Relaxed structures: amorphous SiO2/HfO2 with an oxide layer of 50% Ac and 50% Tm

Each slab has the added oxide between SiO2 below and HfO2 above. Learned potentials melted, quenched and relaxed it. DFT then relaxed only its middle, for up to 12 steps.

A slab (Ac4Hf24O108Si24Tm4), relaxed in r2SCAN:
164
Lattice="10.5 0 0 0 10.5 0 0 0 29" pbc="T T F"
O 5.556 5.339 5.002
O 2.915 6.08 5.028
O 3.831 10.454 5.041
O 4.749 7.971 5.122
O 6.627 9.704 5.145
O 1.243 9.675 5.276
Si 4.431 6.442 5.507
O 9.223 9.119 5.544
O 7.293 3.114 5.554
Si 5.069 9.499 5.581
O 1.045 4.351 5.662
O 0.517 7.113 5.661
Si 2.395 0.167 5.839
O 1.891 1.73 5.894
Si 1.555 5.878 5.918
O 9.864 2.401 5.965
Si 6.113 4.17 6
Si 0.204 8.68 6.052
Si 7.862 9.688 6.222
Si 0.844 2.901 6.399
Si 8.362 2.306 6.531
O 4.822 3.277 6.472
O 8.015 0.734 6.71
O 4.457 6.346 7.121
O 5.171 9.845 7.18
O 6.718 4.893 7.339
O 2.683 10.059 7.326
O 7.599 8.615 7.437
O 1.917 5.953 7.499
O 0.293 8.938 7.659
O 8.348 3.036 8.002
O 0.941 3.118 8.012
Si 4.509 2.993 8.052
Si 3.371 5.82 8.184
Si 4.021 10.445 8.162
O 3.85 1.557 8.251
Si 7.117 3.914 8.582
O 3.652 4.265 8.601
O 5.852 3.024 8.976
Si 7.279 8.829 9.028
Si 10.262 8.23 9.113
O 10.308 6.559 9.3
O 3.528 6.863 9.418
O 6.022 7.915 9.521
O 4.02 9.603 9.517
Si 0.815 2.807 9.585
O 8.718 8.374 9.607
O 7.087 10.34 9.6
O 7.856 4.928 9.677
O 0.294 1.266 9.766
O 10.182 3.931 10.041
Si 4.461 8.099 9.978
Si 9.414 5.393 10.092
O 0.599 9.126 10.209
O 2.057 3.091 10.515
Si 0.211 0.08 10.859
O 7.705 2.106 10.882
Si 7.586 0.516 11.025
O 9.171 10.489 11.39
O 4.194 8.09 11.543
O 9.392 5.559 11.693
Tm 8.527 3.51 12.122
O 1.066 0.407 12.222
Ac 1.648 4.672 12.204
O 6.872 10.45 12.331
O 3.757 5.66 12.634
O 10.436 2.8 12.684
Si 3.625 7.236 12.792
O 2.02 7.517 13.093
Si 0.841 1.596 13.341
O 2.148 2.399 13.914
O 7.938 2.531 13.926
O 4.502 7.869 14
Ac 8.521 10.102 14
O 0.508 5.328 14.5
O 0.018 1.077 14.637
Hf 0.946 7.205 14.759
O 6.296 6.023 14.982
Si 5.643 7.468 15.042
O 9.741 8.101 15.142
O 6.769 8.656 15.121
O 5.524 2.893 15.186
Si 7.106 2.452 15.294
Tm 3.488 2.378 15.635
O 7.19 0.908 15.867
Ac 0.059 3.418 15.86
O 2.156 7.396 16.24
O 7.758 3.635 16.258
O 2.498 4.085 16.401
Tm 5.458 9.934 16.41
O 3.553 0.485 16.475
Tm 5.653 4.722 16.461
O 4.932 7.719 16.505
Ac 8.37 7.548 17.217
O 4.481 2.876 17.848
O 9.722 5.264 17.834
O 6.96 5.539 17.929
Hf 3.241 7.502 17.872
O 6.916 9.517 17.899
O 9.525 2.266 18.045
O 4.354 5.648 18.012
O 9.544 9.625 17.978
O 1.826 2.151 18.057
O 4.349 9.363 18.244
O 6.972 2.252 18.25
Hf 2.881 4.118 18.417
Hf 2.839 0.335 18.463
Hf 8.107 0.589 18.478
Hf 8.13 3.926 18.457
O 1.861 8.983 18.536
O 1.933 6.101 18.694
Hf 0.362 2.221 19.615
Hf 5.492 2.368 19.635
Hf 0.223 5.633 19.59
Hf 0.174 9.36 19.587
Hf 5.651 5.844 19.658
O 6.834 7.498 19.673
Hf 5.738 9.146 19.694
O 1.398 3.935 19.829
O 1.373 0.505 19.923
O 9.858 7.487 19.89
O 6.673 0.478 19.952
O 4.077 0.779 19.991
O 6.705 4.07 19.956
O 4.244 7.486 20.029
O 9.367 0.555 20.104
O 4.148 4.038 20.124
O 9.392 3.998 20.099
O 0.069 2.282 21.747
O 5.319 2.282 21.745
O 0.07 5.782 21.749
O 5.32 5.783 21.747
O 5.321 9.28 21.748
O 0.073 9.277 21.752
O 2.792 2.29 21.941
O 8.042 2.281 21.939
O 2.791 5.792 21.943
O 8.043 5.785 21.943
O 2.792 9.287 21.942
O 8.044 9.281 21.942
Hf 3.907 0.538 22.229
Hf 9.158 0.532 22.23
Hf 3.907 4.04 22.229
Hf 9.157 4.033 22.23
Hf 3.91 7.539 22.231
Hf 9.161 7.533 22.235
Hf 1.322 2.288 23.331
Hf 6.57 2.281 23.33
Hf 1.322 5.788 23.335
Hf 6.572 5.782 23.332
Hf 1.325 9.286 23.336
Hf 6.573 9.281 23.332
O 0.026 0.538 23.705
O 5.275 0.536 23.704
O 0.026 4.038 23.705
O 5.276 4.036 23.703
O 0.031 7.533 23.71
O 5.28 7.534 23.705
O 2.468 0.539 23.754
O 7.717 0.532 23.754
O 2.468 4.04 23.755
O 7.717 4.03 23.753
O 2.474 7.54 23.762
O 7.722 7.534 23.76

A slab (Ac4Hf24O108Si24Tm4), relaxed in r2SCAN:
164
Lattice="10.5 0 0 0 10.5 0 0 0 29" pbc="T T F"
O 7.792 6.409 5.091
O 9.318 0.576 5.205
O 6.5 4.325 5.244
O 5.131 6.697 5.199
O 0.735 9.336 5.229
O 4.4 3.028 5.282
O 9.634 3.344 5.375
O 7.236 1.981 5.53
O 1.735 3.892 5.467
O 2.828 7.731 5.489
O 10.344 5.91 5.582
Si 6.416 5.857 5.666
Si 5.953 2.95 5.846
O 9.013 8.357 5.845
Si 8.843 1.992 5.865
Si 9.833 9.723 5.941
Si 0.259 4.372 5.986
Si 9.035 6.769 6.047
Si 2.049 9.017 6.086
Si 3.193 3.701 6.195
O 2.794 10.474 6.194
Si 3.943 6.858 6.302
O 3.531 5.275 6.676
O 3.059 2.506 7.317
O 6.294 5.914 7.295
O 9.304 1.963 7.434
O 5.747 2.725 7.435
Si 2.815 0.906 7.546
O 4.352 7.884 7.538
O 9.842 10.011 7.541
O 0.318 4.396 7.613
O 8.743 6.346 7.62
O 1.593 8.544 7.569
O 1.346 0.961 8.237
Si 10.226 0.905 8.268
O 3.918 0.04 8.432
Si 7.461 5.685 8.397
O 7.516 4.09 8.714
Si 4.282 8.963 8.769
Si 6.377 2.93 8.918
O 1.63 6.329 8.916
Si 1.614 7.918 9.041
Si 0.725 4.969 9.075
O 7.241 1.709 9.538
O 7.053 6.621 9.634
O 5.661 8.898 9.627
O 9.693 0.733 9.781
O 3.043 8.422 9.752
O 5.106 3.259 9.867
O 1.535 3.87 9.878
O 0.39 8.495 9.9
O 9.937 5.468 9.965
Si 6.815 8.015 10.402
O 8.242 8.807 10.527
Si 8.512 1.559 10.566
O 9.341 2.889 10.979
Si 9.771 8.574 11.062
Si 4.66 3.664 11.391
O 4.512 5.285 11.533
Si 9.559 5.64 11.546
Tm 1.016 3.1 11.697
O 7.997 5.304 11.777
O 9.836 7.205 11.915
O 6.242 7.662 11.881
O 7.931 1.109 12.014
O 3.377 2.84 11.999
O 10.214 9.755 12.069
O 6.005 3.465 12.339
O 10.385 4.657 12.544
Ac 3.807 8.396 12.598
Hf 6.151 5.683 12.69
Tm 8.207 3.27 12.837
O 5 10.354 12.79
O 2.201 10.398 12.992
Si 0.597 0.042 13.169
O 0.262 1.635 13.252
Tm 3.783 1.401 13.707
O 4.948 6.591 14.036
Ac 7.047 10.445 14.028
O 7.229 4.859 14.179
O 0.145 9.939 14.633
O 7.89 2.219 14.765
O 3.023 8.172 15.012
O 4.896 3.144 15.171
O 4.776 0.437 15.341
O 2.422 2.509 15.252
O 0.344 6.935 15.319
O 8.025 8.325 15.369
Hf 6.851 3.71 15.732
Hf 1.193 8.578 15.771
Ac 0.304 1.679 15.914
Hf 4.254 6.624 15.92
Si 3.523 3.434 16.032
O 3.091 4.997 15.98
O 5.502 8.422 16.149
O 8.568 4.667 16.468
Tm 9.195 6.758 16.529
O 2.089 10.386 16.549
Si 7.037 8.734 16.584
O 5.642 5.249 16.752
Hf 4.011 9.875 16.764
O 7.161 10.286 16.961
O 0.108 8.461 17.524
O 3.752 2.949 17.632
O 3.477 7.862 17.561
O 6.977 2.968 17.752
O 7.427 7.716 17.765
O 10.353 2.982 17.899
Hf 8.655 4.154 18.418
O 4.508 0.232 18.528
Hf 5.281 4.266 18.548
O 9.211 6.024 18.712
O 9.597 0.376 18.995
Ac 7.089 0.853 19.189
O 3.953 5.538 19.16
O 6.921 5.104 19.346
Hf 0.257 9.219 19.32
O 1.667 0.466 19.392
Hf 3.431 1.674 19.488
Hf 3.725 7.405 19.514
Hf 0.223 1.963 19.608
Hf 7.557 6.998 19.599
O 5.207 2.715 19.945
O 1.966 2.961 20.047
O 5.595 8.026 19.974
O 1.948 8.265 20.037
O 8.911 2.897 20.064
O 8.988 8.41 20.075
O 0.199 1.673 21.708
O 3.696 1.674 21.708
O 7.197 1.675 21.71
O 0.199 6.925 21.7
O 3.7 6.926 21.7
O 7.2 6.926 21.702
O 0.199 4.2 21.898
O 3.696 4.2 21.895
O 7.198 4.202 21.898
O 0.198 9.452 21.898
O 3.704 9.453 21.897
O 7.202 9.455 21.894
Hf 1.947 3.083 22.19
Hf 5.446 3.086 22.187
Hf 8.947 3.085 22.189
Hf 1.951 8.337 22.181
Hf 5.452 8.337 22.181
Hf 8.949 8.337 22.183
Hf 0.199 0.42 23.292
Hf 3.701 0.421 23.291
Hf 7.201 0.421 23.291
Hf 0.2 5.673 23.285
Hf 3.698 5.673 23.283
Hf 7.199 5.674 23.285
O 1.947 1.714 23.666
O 5.444 1.718 23.664
O 8.951 1.716 23.664
O 1.949 4.524 23.715
O 5.447 4.528 23.709
O 8.948 4.526 23.713
O 1.947 6.966 23.653
O 5.449 6.969 23.655
O 8.952 6.967 23.657
O 1.952 9.771 23.711
O 5.454 9.774 23.713
O 8.947 9.772 23.716

A slab (Ac4Hf24O108Si24Tm4), relaxed in r2SCAN:
164
Lattice="10.5 0 0 0 10.5 0 0 0 30" pbc="T T F"
O 3.676 7.601 5.478
O 3.082 10.198 5.612
O 5.307 5.463 5.693
O 2.122 2.226 5.775
O 2.661 4.949 5.769
O 0.123 4.007 5.97
O 5.762 9.239 5.985
Si 3.829 6.07 6.075
O 0.396 0.261 6.203
O 7.866 4.524 6.227
O 7.292 7.121 6.218
Si 4.127 9.036 6.157
O 8.884 2.026 6.328
Si 1.704 3.715 6.331
O 8.358 9.813 6.282
Si 1.979 0.696 6.351
Si 6.698 5.622 6.574
Si 9.169 3.607 6.652
Si 7.172 8.71 6.651
Si 9.377 0.523 6.78
O 3.804 6.419 7.658
O 4.008 9.13 7.774
O 2.336 0.606 7.945
O 1.901 3.538 7.934
O 6.119 5.39 8.126
O 9.402 3.874 8.237
O 7.287 8.563 8.285
O 9.405 0.626 8.407
O 8.967 6.445 8.521
Si 4.685 5.792 8.849
Si 3.455 10.267 8.769
Si 9.754 5.168 9.142
O 0.86 5.498 9.194
Si 8.414 7.812 9.195
O 4.608 0.813 9.292
Si 2.081 4.383 9.263
O 3.639 4.776 9.555
O 9.562 8.889 9.677
O 5.106 7.02 9.845
Si 9.511 0.069 9.896
O 2.703 9.423 9.913
O 0.473 0.469 10.464
O 1.62 3.444 10.456
O 7.837 7.182 10.622
O 9.676 4.543 10.698
O 8.256 0.457 10.814
Si 4.554 0.664 10.941
Si 4.858 7.956 11.152
O 4.941 9.574 11.188
Ac 1.28 8.37 11.424
O 3.053 1.196 11.476
O 5.817 1.47 11.519
Si 0.422 3.786 11.5
Si 1.395 1.035 11.763
O 3.531 7.375 11.84
Si 7.394 1.255 12.004
O 0.49 2.345 12.261
Si 7.563 7.107 12.254
O 5.989 7.635 12.345
O 8.024 2.696 12.369
O 1.017 4.877 12.541
O 1.192 10.363 12.8
O 8.811 7.834 12.947
O 7.326 5.715 13.16
O 7.405 0.523 13.443
O 2.064 8.199 13.702
Tm 4.038 7.235 13.946
Si 1.511 4.948 14.088
O 3.06 5.407 14.197
Tm 7.824 2.378 14.447
Si 6.843 5.435 14.71
O 0.351 5.895 14.737
Tm 9.557 7.645 14.937
O 6.402 3.897 15.027
Si 1.97 9.012 15.089
O 1.442 3.738 15.168
O 5.612 6.368 15.229
O 2.655 10.475 15.44
O 0.403 9.235 15.462
O 8.176 5.801 15.662
O 9.3 3.262 15.948
O 2.987 7.96 15.869
O 5.302 10.033 15.909
O 7.949 8.32 16.195
O 7.929 1.092 16.309
Ac 3.846 4.109 16.376
Si 3.951 0.235 16.483
Ac 0.112 1.024 16.475
Hf 10.405 4.805 16.497
O 4.055 1.824 16.628
Hf 7.028 9.944 16.936
O 10.473 6.93 16.997
Hf 7.565 6.715 17.467
O 1.138 3.625 17.651
Tm 3.859 7.681 17.731
O 3.642 9.927 17.883
O 6.134 5.275 17.982
O 6.058 8.098 17.978
O 1.089 10.085 18.032
Ac 7.631 3.009 18.113
O 8.996 5.044 18.204
O 2.956 5.676 18.159
O 9.006 9.961 18.2
Hf 0.126 8.258 18.471
O 6.145 0.14 18.641
O 8.754 7.542 18.871
O 10.012 1.895 19.088
O 2.247 8.069 19.133
O 5.468 3.01 19.343
Hf 1.151 2.913 19.441
O 2.626 1.629 19.591
Hf 2.378 10.163 19.594
Hf 9.089 0.269 20.026
Hf 5.641 5.12 19.997
O 0.378 6.812 19.981
O 4.438 6.995 19.951
Hf 5.945 8.444 19.978
Hf 9.023 5.915 20.116
Hf 2.414 6.166 20.052
Hf 5.657 1.245 20.184
O 7.579 1.629 20.235
O 7.01 6.746 20.21
O 7.56 4.387 20.542
O 0.399 9.759 20.489
O 4.283 9.768 20.526
O 0.543 4.405 20.559
O 3.761 4.58 20.617
O 7.51 9.513 20.648
O 2.227 0.437 22.211
O 5.727 0.44 22.205
O 9.218 0.439 22.207
O 2.229 5.689 22.215
O 5.731 5.692 22.217
O 9.22 5.69 22.219
O 2.232 3.16 22.404
O 5.728 3.163 22.409
O 9.227 3.163 22.407
O 2.23 8.41 22.407
O 5.733 8.409 22.41
O 9.229 8.409 22.407
Hf 0.48 4.277 22.696
Hf 3.98 4.276 22.698
Hf 7.478 4.28 22.701
Hf 0.479 9.525 22.692
Hf 3.982 9.524 22.691
Hf 7.48 9.526 22.691
Hf 2.229 1.687 23.794
Hf 5.728 1.686 23.794
Hf 9.226 1.689 23.793
Hf 2.231 6.939 23.799
Hf 5.732 6.939 23.803
Hf 9.229 6.94 23.803
O 0.472 0.392 24.163
O 3.982 0.39 24.164
O 7.475 0.393 24.165
O 0.48 2.833 24.216
O 3.977 2.832 24.223
O 7.478 2.835 24.223
O 0.481 5.643 24.17
O 3.98 5.642 24.172
O 7.477 5.643 24.181
O 0.48 8.085 24.221
O 3.981 8.084 24.221
O 7.482 8.088 24.225

A slab (Ac4Hf24O108Si24Tm4), relaxed in r2SCAN:
164
Lattice="10.5 0 0 0 10.5 0 0 0 29" pbc="T T F"
O 2.317 4.683 5.019
O 4.77 3.497 5.212
O 10.159 4.002 5.181
O 4.715 6.122 5.289
O 7.372 3.883 5.571
Si 3.841 4.795 5.611
O 1.594 2.268 5.792
Si 1.159 3.825 5.807
O 6.919 7.622 5.823
O 6.469 1.469 6.044
Si 6.066 3.047 6.095
Si 8.874 3.632 6.133
O 2.811 0.039 6.165
O 8.157 9.908 6.165
Si 5.41 7.195 6.299
O 8.982 2.022 6.426
O 4.389 8.449 6.367
O 9.612 7.793 6.579
Si 7.846 0.887 6.722
Si 8.081 8.376 6.707
Si 2.26 1.358 6.941
Si 3.17 9.232 7.058
O 3.602 4.779 7.21
O 1.856 8.238 7.225
O 1.033 4.197 7.394
O 8.996 4.578 7.455
O 5.712 3.369 7.667
Si 0.318 7.854 7.7
O 3.384 2.216 7.753
O 5.585 6.609 7.814
O 1.217 0.791 8.044
Si 4.162 3.597 8.152
O 7.768 0.681 8.307
Si 10.361 4.846 8.308
O 7.567 8.204 8.266
O 3.718 9.927 8.434
O 0.245 6.421 8.474
O 10.392 9.069 8.676
Si 6.772 6.906 8.898
Si 0.718 10.347 9.262
O 7.555 5.545 9.366
Si 7.09 1.201 9.693
O 7.384 2.826 9.71
O 9.869 4.122 9.671
O 4.034 4.161 9.654
O 5.534 0.747 9.755
Si 8.182 4.19 10.045
Si 4.065 10.481 9.954
O 10.227 0.837 10.083
O 1.799 9.639 10.185
O 6.219 7.478 10.286
O 3.257 1.109 10.852
O 4.272 9.162 10.938
O 7.821 0.553 11.01
Si 3.424 4.934 10.973
O 1.837 4.915 11.055
O 3.859 6.569 11.077
Si 4.991 7.747 11.253
Si 9.414 0.473 11.453
O 8.447 4.285 11.606
Tm 0.221 3.592 11.838
Ac 1.653 8.304 12.125
O 9.9 9.6 12.144
O 4.244 4.256 12.196
Si 2.825 1.294 12.449
O 9.79 1.601 12.548
O 5.574 7.878 12.742
O 1.912 2.602 12.791
O 2.081 0.01 13.073
O 4.3 1.673 13.153
Si 4.513 3.294 13.468
O 0.009 4.676 13.584
Ac 7.93 5.266 13.736
O 6.076 3.348 13.879
Tm 10.369 0.039 14.196
O 0.63 8.408 14.24
Si 5.312 7.628 14.346
Tm 6.799 1.261 14.352
O 5.748 6.111 14.603
O 3.691 7.834 14.555
O 8.418 2.463 14.79
O 3.634 3.727 14.759
O 8.319 10.239 14.771
Tm 1.468 3.9 14.913
O 8.771 7.209 15.121
O 6.122 8.697 15.233
O 2.003 6.036 15.456
Hf 0.173 7.197 15.728
O 0.489 2.017 15.912
Si 3.055 7.198 15.938
O 7.768 4.778 16.055
Hf 7.943 8.761 16.139
O 5.766 1.501 16.169
Hf 8.957 3.308 16.405
Ac 5.414 4.418 16.407
O 10.465 4.782 16.38
O 10.016 9.003 16.605
O 2.034 8.194 16.697
O 4.224 6.708 16.92
O 2.253 0.152 17.741
O 2.198 3.541 17.738
O 7.666 10.278 17.716
Hf 1.069 1.768 17.819
O 7.38 2.94 17.804
O 7.592 7.369 17.783
Hf 6.151 1.106 18.006
O 0.173 6.918 17.991
Hf 0.879 9.017 18.216
Hf 0.683 4.987 18.343
O 10 3.091 18.389
O 10.321 0.379 18.602
O 5.044 9.892 18.665
O 4.757 4.831 18.826
O 4.569 1.937 19.013
Ac 5.218 7.284 19.097
Hf 3.386 0.147 19.422
Hf 8.75 7.016 19.358
Hf 3.416 3.612 19.451
Hf 8.276 3.619 19.505
Hf 8.628 10.258 19.493
O 9.658 5.179 19.591
O 9.894 8.659 19.644
O 2.271 8.931 19.783
O 7.54 1.603 19.911
O 2.097 1.809 19.874
O 2.019 5.092 19.881
O 7.245 5.342 19.909
O 7.353 8.643 20.005
O 3.358 3.495 21.568
O 8.609 3.492 21.572
O 3.354 7.002 21.566
O 8.606 6.991 21.57
O 3.36 10.493 21.564
O 8.611 10.487 21.572
O 0.833 3.495 21.76
O 6.085 3.494 21.766
O 0.829 6.996 21.76
O 6.081 6.994 21.763
O 0.834 10.494 21.759
O 6.086 10.493 21.765
Hf 1.951 1.744 22.049
Hf 1.95 8.745 22.048
Hf 7.201 1.743 22.058
Hf 1.947 5.247 22.051
Hf 7.197 5.245 22.056
Hf 7.199 8.743 22.056
Hf 4.613 10.492 23.15
Hf 4.613 3.493 23.152
Hf 9.865 3.492 23.153
Hf 4.61 6.995 23.151
Hf 9.863 6.993 23.152
Hf 9.868 10.491 23.152
O 3.322 1.746 23.521
O 8.574 1.745 23.527
O 3.318 5.249 23.522
O 8.572 5.245 23.526
O 3.321 8.75 23.522
O 8.572 8.742 23.529
O 0.514 1.742 23.573
O 5.762 1.743 23.578
O 0.512 5.244 23.575
O 5.759 5.244 23.578
O 0.514 8.744 23.575
O 5.761 8.741 23.578

A slab (Ac4Hf24O108Si24Tm4), relaxed in r2SCAN:
164
Lattice="10.5 0 0 0 10.5 0 0 0 30" pbc="T T F"
O 1.498 8.148 5.443
O 9.318 9.075 5.545
O 4.139 8.991 5.573
O 6.758 9.815 5.813
O 3.448 6.298 5.863
Si 2.994 7.885 6.046
Si 0.307 8.926 6.234
O 0.81 10.486 6.338
Si 5.265 9.789 6.499
Si 8.231 9.89 6.471
O 5.073 0.924 6.673
O 8.931 0.849 6.863
O 4.364 3.748 6.904
O 0.397 2.699 7.115
Si 3.603 5.219 7.124
Si 0.012 1.104 7.226
Si 4.455 2.186 7.511
O 2.082 4.79 7.555
O 2.952 1.601 7.709
O 2.825 8.132 7.654
O 10.45 8.149 7.653
O 5.263 8.869 7.877
O 8.076 9.159 7.904
Si 1.056 3.74 8.224
O 4.382 6.175 8.232
O 8.307 6.559 8.324
Si 4.171 7.804 8.512
Si 9.045 8.014 8.482
O 0.596 0.721 8.724
O 5.297 2.321 8.909
Si 2.056 1.378 9.042
O 6.665 4.502 9.025
O 10.365 4.466 9.031
O 1.811 2.94 9.432
Si 7.59 5.731 9.557
Si 6.452 3.055 9.723
O 7.737 2.088 9.826
O 3.939 8.221 10.027
O 9.414 8.24 10.06
O 2.745 0.584 10.225
O 6.696 6.759 10.447
Si 9.975 4.244 10.58
O 8.564 5.034 10.66
O 8.91 0.1 10.961
O 9.899 2.67 10.991
Si 8.636 1.661 11.108
O 6.064 3.147 11.281
O 4.052 4.67 11.386
Si 9.251 9.084 11.458
O 0.488 4.912 11.606
Si 3.915 8.398 11.62
Si 2.799 0.741 11.851
Si 6.734 7.321 11.974
O 3.864 1.953 12.122
Si 4.696 3.308 12.099
O 2.966 7.157 12.144
O 5.405 8.197 12.174
O 7.961 8.345 12.213
O 3.404 9.775 12.251
Si 3.547 5.677 12.534
O 1.466 1.05 12.621
O 8.225 1.877 12.698
O 10.267 9.117 12.672
O 6.896 6.178 13.108
Si 0.749 4.944 13.205
O 2.383 4.905 13.326
O 5.051 3.784 13.592
O 0.45 6.42 13.745
O 4.534 6.109 13.761
Tm 10.429 1.483 13.95
O 0.196 3.679 14.024
Si 7.502 2.436 14.098
Si 5.987 5.125 14.082
O 7.373 4.054 14.197
O 6.293 1.556 14.601
Ac 9.415 7.908 14.657
Tm 2.482 6.878 14.826
O 8.687 2.218 15.226
O 9.732 10.302 15.494
O 1.166 1.793 15.69
O 6.031 5.381 15.699
O 1.103 8.307 15.828
O 1.884 5.293 15.958
O 9.631 5.345 16.157
O 6.4 9.839 16.214
O 3.265 10.246 16.248
Hf 0.53 3.827 16.292
O 3.882 7.268 16.41
Hf 1.256 10.353 16.4
Hf 7.92 0.57 16.534
Ac 4.614 1.864 16.459
Tm 7.906 4.16 16.62
Hf 4.77 9.05 17.17
O 6.91 2.143 17.363
Hf 5.003 5.836 17.439
O 9.57 3.187 17.641
O 4.278 3.924 17.601
Ac 1.336 6.761 17.954
O 5.939 7.648 18.03
O 1.486 3.854 18.14
O 6.756 5.046 18.246
O 1.09 0.125 18.263
O 8.431 10.476 18.315
O 5.071 0.024 18.528
O 3.214 8.607 18.81
O 3.487 5.893 18.974
O 10.199 8.279 19.124
O 3.355 1.827 19.287
O 10.118 5.517 19.293
Hf 10.379 3.544 19.506
Hf 3.256 3.787 19.461
Hf 10.203 10.243 19.793
Ac 7.238 1.621 19.923
Tm 6.732 8.466 19.906
Hf 3.281 10.444 19.853
O 9.67 1.687 19.974
Hf 6.777 5.262 20.234
O 8.019 6.856 20.366
O 5.421 6.767 20.501
Hf 3.518 7.36 20.464
O 8.317 3.919 20.617
O 5.095 3.97 20.567
O 1.574 6.943 20.581
Hf 10.038 6.955 20.596
O 1.573 3.849 20.67
O 1.522 9.778 20.714
O 4.767 9.288 20.759
O 8.453 9.573 20.752
O 3.235 0.267 22.329
O 6.755 0.269 22.334
O 10.25 0.274 22.335
O 3.251 5.519 22.333
O 6.733 5.522 22.335
O 10.251 5.523 22.33
O 3.244 2.99 22.516
O 6.739 2.996 22.522
O 10.245 3 22.532
O 3.248 8.242 22.524
O 6.751 8.246 22.532
O 10.25 8.246 22.522
Hf 1.498 4.114 22.813
Hf 4.99 4.116 22.817
Hf 8.492 4.111 22.815
Hf 1.498 9.364 22.815
Hf 4.998 9.357 22.814
Hf 8.501 9.365 22.821
Hf 3.242 1.527 23.911
Hf 6.742 1.53 23.913
Hf 10.246 1.528 23.919
Hf 3.247 6.776 23.917
Hf 6.746 6.775 23.919
Hf 10.25 6.78 23.913
O 1.494 0.236 24.291
O 4.992 0.235 24.277
O 8.5 0.237 24.292
O 1.499 2.678 24.341
O 4.989 2.676 24.341
O 8.488 2.677 24.341
O 1.499 5.486 24.285
O 4.992 5.484 24.295
O 8.495 5.486 24.281
O 1.497 7.928 24.343
O 4.996 7.926 24.344
O 8.502 7.926 24.344

A slab (Ac4Hf24O108Si24Tm4), relaxed in r2SCAN:
164
Lattice="10.5 0 0 0 10.5 0 0 0 30" pbc="T T F"
O 9.98 6.447 5.405
O 8.835 9.25 5.426
O 8.344 1.584 5.832
O 1.002 4.284 5.751
Si 9.176 7.733 6.043
O 8.813 4.104 6.146
O 4.013 0.08 6.207
O 3.7 4.014 6.168
Si 10.143 5.045 6.245
O 7.734 7.048 6.236
O 5.351 8.254 6.199
O 2.123 1.965 6.272
Si 8.335 0.041 6.355
O 6.27 3.27 6.417
Si 2.203 3.553 6.577
O 1.362 9.98 6.63
Si 7.845 2.907 6.668
O 6.756 10.362 6.694
O 5.545 5.747 6.787
Si 5.262 9.753 6.823
Si 2.582 0.539 6.859
Si 6.294 7.138 6.917
Si 5.084 4.227 6.985
O 10.095 8.07 7.34
O 9.394 0.018 7.61
Si 0.196 9.522 7.696
O 10.331 5.324 7.848
O 1.98 3.914 8.165
O 7.871 2.614 8.283
O 4.989 9.603 8.41
O 2.798 0.661 8.458
O 6.611 7.559 8.464
O 4.756 4.007 8.554
Si 0.583 4.335 8.894
O 10.26 2.956 9.067
O 0.914 9.46 9.144
Si 5.962 8.737 9.368
Si 8.752 2.743 9.624
Si 2.098 10.456 9.745
O 7.107 9.778 9.829
Si 4.935 4.118 10.139
O 0.953 5.053 10.279
O 8.414 4.138 10.386
O 6.047 5.238 10.544
O 8.527 1.414 10.576
O 2.755 6.922 10.648
O 5.186 8.111 10.625
O 3.04 9.504 10.634
O 1.714 1.183 10.728
O 5.431 2.685 10.727
O 3.513 4.428 10.815
Si 7.623 0.142 11.072
Si 2.29 5.444 11.108
Si 7.534 5.226 11.206
O 8.177 6.75 11.233
Si 3.662 8.141 11.219
O 8.473 9.502 11.947
O 6.42 0.677 12.035
Si 5.29 1.877 12.12
Si 2.171 1.339 12.309
O 3.826 1.274 12.381
Si 8.252 7.866 12.425
O 7.487 4.701 12.723
O 1.94 5.393 12.678
O 1.702 2.795 12.836
O 3.734 8.008 12.815
O 1.423 0.19 13.101
O 5.721 2.811 13.39
O 6.943 7.739 13.356
O 9.489 7.794 13.472
Si 1.719 4.106 13.786
Tm 10.126 9.891 13.769
Si 6.456 4.242 13.896
O 5.35 5.413 14.085
Hf 5.041 7.462 14.281
O 0.287 4.494 14.425
Ac 1.372 7.002 14.829
O 2.87 4.312 14.855
O 7.254 3.794 15.214
O 5.708 9.24 15.229
O 8.553 10.152 15.197
Tm 7.761 8.11 15.419
O 0.508 9.156 15.471
Ac 6.413 1.201 15.681
O 3.571 7.605 15.653
O 5.943 7.008 16.163
Ac 9.454 4.385 16.443
O 8.644 6.698 16.635
Ac 4.357 4.859 16.718
O 0.749 1.635 16.857
O 4.899 2.599 16.919
O 1.349 5.965 16.874
Tm 10.013 10.425 16.922
Hf 4.83 8.589 17.094
O 8.324 1.413 17.185
O 5.027 0.045 17.466
O 6.912 5.043 18.192
O 3.195 8.336 18.416
O 6.482 8.287 18.419
O 9.913 8.657 18.361
O 2.901 3.252 18.521
Hf 7.941 6.687 18.633
Tm 1.106 7.118 18.591
Hf 4.507 1.693 18.7
Hf 1.212 2.055 18.693
O 9.905 3.276 18.674
O 9.807 5.931 18.763
Hf 8.362 1.803 19.13
O 6.441 2.435 19.052
O 2.62 0.663 19.17
O 10.251 0.673 19.235
O 4.608 5.269 19.546
O 4.918 0.132 20.085
O 7.945 0.098 20.068
Hf 6.364 4.253 20.051
O 1.4 5.599 20.128
Hf 3.157 9.426 20.13
Hf 6.374 9.282 20.229
Hf 9.767 9.448 20.175
Hf 2.985 4.346 20.255
Hf 9.933 4.577 20.257
O 7.986 5.519 20.402
O 1.2 8.607 20.518
O 1.165 3.034 20.645
O 8.2 8.134 20.585
O 4.567 2.94 20.671
O 8.319 3.065 20.717
O 4.703 8.184 20.739
O 2.935 4.163 22.316
O 6.44 4.168 22.318
O 9.937 4.164 22.313
O 2.95 9.417 22.324
O 6.446 9.418 22.328
O 9.941 9.414 22.325
O 2.941 1.641 22.514
O 6.442 1.644 22.52
O 9.942 1.64 22.507
O 2.941 6.893 22.511
O 6.441 6.894 22.518
O 9.942 6.893 22.511
Hf 1.19 2.758 22.798
Hf 4.69 2.759 22.804
Hf 8.193 2.759 22.801
Hf 1.192 8.009 22.806
Hf 4.693 8.01 22.81
Hf 8.193 8.013 22.811
Hf 2.943 0.175 23.905
Hf 6.443 0.176 23.909
Hf 9.944 0.177 23.903
Hf 2.938 5.423 23.897
Hf 6.44 5.424 23.902
Hf 9.939 5.423 23.896
O 1.19 1.327 24.329
O 4.69 1.326 24.334
O 8.197 1.327 24.331
O 1.188 4.134 24.266
O 4.689 4.133 24.271
O 8.19 4.135 24.27
O 1.19 6.573 24.327
O 4.687 6.573 24.333
O 8.192 6.574 24.331
O 1.195 9.384 24.275
O 4.693 9.386 24.28
O 8.193 9.386 24.283
